Relaxed surfaces of Rb4Ir4Pt4As4SiGe3 (C2)

Miller indices refer to the conventional cell with roughly a = 5.7 Å, b = 14.4 Å, c = 11.4 Å, beta = 90.1°. A slab's termination, or an adsorbate's site, needn't be the most stable one. Unless it was free, the lattice is the bulk crystal's, which may come from another functional.

A (010) slab with C added as an adsorbate (8 As, 1 C, 6 Ge, 8 Ir, 8 Pt, 8 Rb and 2 Si atoms), relaxed in r2SCAN with the first 34 atoms held:
41
Lattice="5.6833 0 0 0.0397 11.3621 0 0 0 30.2581" pbc="T T F"
Rb 5.687 2.789 6.983
Rb 0.036 8.574 6.983
Ge 2.846 2.856 8.831
Ge 0.02 5.681 8.83
Ge 2.878 8.506 8.831
Si 0 0 8.995
Ir 1.419 1.414 10.304
Pt 4.264 1.417 10.279
Pt 1.43 4.26 10.304
Ir 4.276 4.26 10.317
Ir 1.447 7.102 10.317
Pt 4.293 7.102 10.304
Pt 1.459 9.945 10.279
Ir 4.304 9.948 10.304
As 2.842 0 11.728
As 5.687 2.839 11.726
As 2.862 5.681 11.724
As 0.036 8.523 11.726
Rb 0.02 5.681 13.848
Rb 0 0 13.888
Rb 2.846 2.817 13.87
Rb 2.877 8.546 13.87
Ge 5.687 2.856 16.011
Ge 2.862 5.681 16.013
Ge 0.036 8.506 16.011
Si 2.842 0 16.172
Pt 1.423 1.417 17.449
Pt 4.3 9.945 17.449
Ir 4.261 1.414 17.474
Ir 1.434 4.26 17.487
Pt 4.272 4.26 17.474
Pt 1.452 7.102 17.474
Ir 4.289 7.102 17.487
Ir 1.462 9.948 17.474
C 2.702 2.896 18.251
As 5.699 5.692 18.907
As 2.876 8.514 18.901
As 5.714 11.332 18.91
As 3.859 2.716 19.776
Rb 2.798 5.653 20.716
Rb 2.771 11.217 20.804

A (010) slab with C added as an adsorbate (8 As, 1 C, 6 Ge, 8 Ir, 8 Pt, 8 Rb and 2 Si atoms), relaxed in r2SCAN with the first 34 atoms held:
41
Lattice="5.6833 0 0 0.0397 11.3621 0 0 0 30.2581" pbc="T T F"
Rb 2.842 0 7.028
Rb 2.862 5.681 7.02
As 0 0 8.856
As 2.845 2.841 8.857
As 0.02 5.681 8.856
As 2.878 8.521 8.857
Pt 1.423 1.417 10.309
Ir 4.261 1.414 10.284
Ir 1.434 4.26 10.271
Pt 4.272 4.26 10.284
Pt 1.452 7.102 10.284
Ir 4.289 7.102 10.271
Ir 1.462 9.948 10.284
Pt 4.3 9.945 10.309
Si 2.842 0 11.586
Ge 5.687 2.856 11.747
Ge 2.862 5.681 11.745
Ge 0.036 8.506 11.747
Rb 0 0 13.87
Rb 2.846 2.817 13.888
Rb 0.02 5.681 13.91
Rb 2.877 8.546 13.888
As 2.842 0 16.03
As 5.687 2.839 16.032
As 2.862 5.681 16.034
As 0.036 8.523 16.032
Ir 4.276 4.26 17.441
Ir 1.447 7.102 17.441
Ir 1.419 1.414 17.455
Pt 4.264 1.417 17.479
Pt 1.43 4.26 17.454
Pt 4.293 7.102 17.454
Pt 1.459 9.945 17.479
Ir 4.304 9.948 17.455
C 2.74 8.21 18.393
Si 0.001 -0.001 18.803
Ge 2.852 2.86 18.93
Ge 5.684 5.641 18.946
Ge 2.968 9.748 19.623
Rb 0.151 8.448 20.72
Rb 0.012 2.732 20.796

A (010) slab (8 As, 6 Ge, 8 Ir, 8 Pt, 8 Rb and 2 Si atoms), relaxed in r2SCAN with the first 34 atoms held:
40
Lattice="5.6833 0 0 0.0397 11.3621 0 0 0 30.2581" pbc="T T F"
Rb 5.687 2.789 6.983
Rb 0.036 8.574 6.983
Ge 2.846 2.856 8.831
Ge 0.02 5.681 8.83
Ge 2.878 8.506 8.831
Si 0 0 8.995
Ir 1.419 1.414 10.304
Pt 4.264 1.417 10.279
Pt 1.43 4.26 10.304
Ir 4.276 4.26 10.317
Ir 1.447 7.102 10.317
Pt 4.293 7.102 10.304
Pt 1.459 9.945 10.279
Ir 4.304 9.948 10.304
As 2.842 0 11.728
As 5.687 2.839 11.726
As 2.862 5.681 11.724
As 0.036 8.523 11.726
Rb 0.02 5.681 13.848
Rb 0 0 13.888
Rb 2.846 2.817 13.87
Rb 2.877 8.546 13.87
Ge 5.687 2.856 16.011
Ge 2.862 5.681 16.013
Ge 0.036 8.506 16.011
Si 2.842 0 16.172
Pt 1.423 1.417 17.449
Pt 4.3 9.945 17.449
Ir 4.261 1.414 17.474
Ir 1.434 4.26 17.487
Pt 4.272 4.26 17.474
Pt 1.452 7.102 17.474
Ir 4.289 7.102 17.487
Ir 1.462 9.948 17.474
As 0 0 18.902
As 2.846 2.842 18.901
As 0.02 5.681 18.901
As 2.878 8.521 18.901
Rb 2.842 0 20.731
Rb 2.862 5.681 20.737

A (010) slab with CH3 added as an adsorbate (8 As, 1 C, 6 Ge, 3 H, 8 Ir, 8 Pt, 8 Rb and 2 Si atoms), relaxed in r2SCAN with the first 34 atoms held:
44
Lattice="5.6833 0 0 0.0397 11.3621 0 0 0 30.2581" pbc="T T F"
Rb 2.842 0 7.028
Rb 2.862 5.681 7.02
As 0 0 8.856
As 2.845 2.841 8.857
As 0.02 5.681 8.856
As 2.878 8.521 8.857
Pt 1.423 1.417 10.309
Ir 4.261 1.414 10.284
Ir 1.434 4.26 10.271
Pt 4.272 4.26 10.284
Pt 1.452 7.102 10.284
Ir 4.289 7.102 10.271
Ir 1.462 9.948 10.284
Pt 4.3 9.945 10.309
Si 2.842 0 11.586
Ge 5.687 2.856 11.747
Ge 2.862 5.681 11.745
Ge 0.036 8.506 11.747
Rb 0 0 13.87
Rb 2.846 2.817 13.888
Rb 0.02 5.681 13.91
Rb 2.877 8.546 13.888
As 2.842 0 16.03
As 5.687 2.839 16.032
As 2.862 5.681 16.034
As 0.036 8.523 16.032
Ir 4.276 4.26 17.441
Ir 1.447 7.102 17.441
Ir 1.419 1.414 17.455
Pt 4.264 1.417 17.479
Pt 1.43 4.26 17.454
Pt 4.293 7.102 17.454
Pt 1.459 9.945 17.479
Ir 4.304 9.948 17.455
Si 0.018 0.001 18.742
Ge 2.817 2.811 18.933
Ge 0.022 5.679 18.891
Ge 2.86 8.544 18.934
C 0.492 11.348 20.637
Rb 5.537 3.061 20.815
Rb 5.581 8.292 20.815
H 1.166 10.506 20.818
H 1.102 0.837 20.855
H 5.333 11.32 21.339
